Relaxed point defects in TaWGaB2 (Pmmn)

Each is one defect in a periodic cell, named by the atoms that it adds and removes. Nearby atoms may have rearranged, and its site needn't be the most stable one. Unless it was free, the lattice is the bulk crystal's, which may come from another functional.

One Ga vacancy (B36Ga17Ta18W18), relaxed in r2SCAN:
89
Lattice="0 -9.4416 0 -9.7378 0 0 0 0 -11.2083" pbc="T T T"
Ta -8.926 -8.659 -10.308
Ta -5.678 -8.659 -10.297
Ta -2.437 -8.659 -10.297
Ta -8.926 -5.503 -10.308
Ta -5.678 -5.503 -10.297
Ta -2.437 -5.503 -10.297
Ta -8.926 -2.36 -10.287
Ta -5.676 -2.36 -10.283
Ta -2.439 -2.36 -10.283
B -7.286 -7.081 -9.557
B -0.829 -7.081 -9.557
B -4.057 -7.081 -9.528
B -7.304 -3.936 -9.527
B -4.057 -3.932 -9.51
B -0.811 -3.936 -9.527
B -7.304 -0.785 -9.527
B -4.057 -0.789 -9.51
B -0.811 -0.785 -9.527
B -7.301 -8.656 -8.563
B -4.057 -8.656 -8.561
B -0.814 -8.656 -8.563
B -7.301 -5.506 -8.563
B -4.057 -5.507 -8.561
B -0.814 -5.506 -8.563
B -7.306 -2.36 -8.558
B -0.809 -2.36 -8.558
B -4.057 -2.36 -8.548
W -8.926 -7.081 -7.904
W -5.682 -7.081 -7.817
W -2.433 -7.081 -7.817
W -8.926 -3.939 -7.811
W -5.692 -3.946 -7.793
W -2.423 -3.946 -7.793
W -8.926 -0.782 -7.811
W -5.692 -0.774 -7.793
W -2.423 -0.774 -7.793
Ga -4.057 -8.636 -6.252
Ga -4.057 -5.527 -6.252
Ga -7.472 -8.487 -6.177
Ga -0.643 -8.487 -6.177
Ga -7.472 -5.675 -6.177
Ga -0.643 -5.675 -6.177
Ga -7.33 -2.36 -6.248
Ga -4.057 -2.36 -6.238
Ga -0.785 -2.36 -6.248
Ga -5.714 -3.966 -4.984
Ga -2.4 -3.966 -4.984
Ga -5.714 -0.755 -4.984
Ga -2.4 -0.755 -4.984
Ga -5.708 -7.081 -4.94
Ga -2.407 -7.081 -4.94
Ga -8.926 -3.975 -4.94
Ga -8.926 -0.746 -4.94
W -7.3 -8.653 -3.387
W -4.057 -8.652 -3.409
W -0.815 -8.653 -3.387
W -7.3 -5.509 -3.387
W -4.057 -5.51 -3.409
W -0.815 -5.509 -3.387
W -7.305 -2.36 -3.416
W -4.057 -2.36 -3.422
W -0.81 -2.36 -3.416
B -8.926 -7.081 -2.742
B -5.682 -3.935 -2.656
B -2.433 -3.935 -2.656
B -5.682 -0.786 -2.656
B -2.433 -0.786 -2.656
B -5.683 -7.081 -2.644
B -2.432 -7.081 -2.644
B -8.926 -3.936 -2.643
B -8.926 -0.785 -2.643
B -5.681 -8.656 -1.683
B -2.434 -8.656 -1.683
B -8.926 -8.646 -1.692
B -8.926 -5.516 -1.692
B -5.681 -5.506 -1.683
B -2.434 -5.506 -1.683
B -8.926 -2.36 -1.689
B -5.682 -2.36 -1.697
B -2.433 -2.36 -1.697
Ta -7.311 -7.081 -0.925
Ta -4.057 -7.081 -0.916
Ta -0.804 -7.081 -0.925
Ta -7.302 -3.931 -0.921
Ta -4.057 -3.93 -0.925
Ta -0.813 -3.931 -0.921
Ta -7.302 -0.79 -0.921
Ta -4.057 -0.791 -0.925
Ta -0.813 -0.79 -0.921
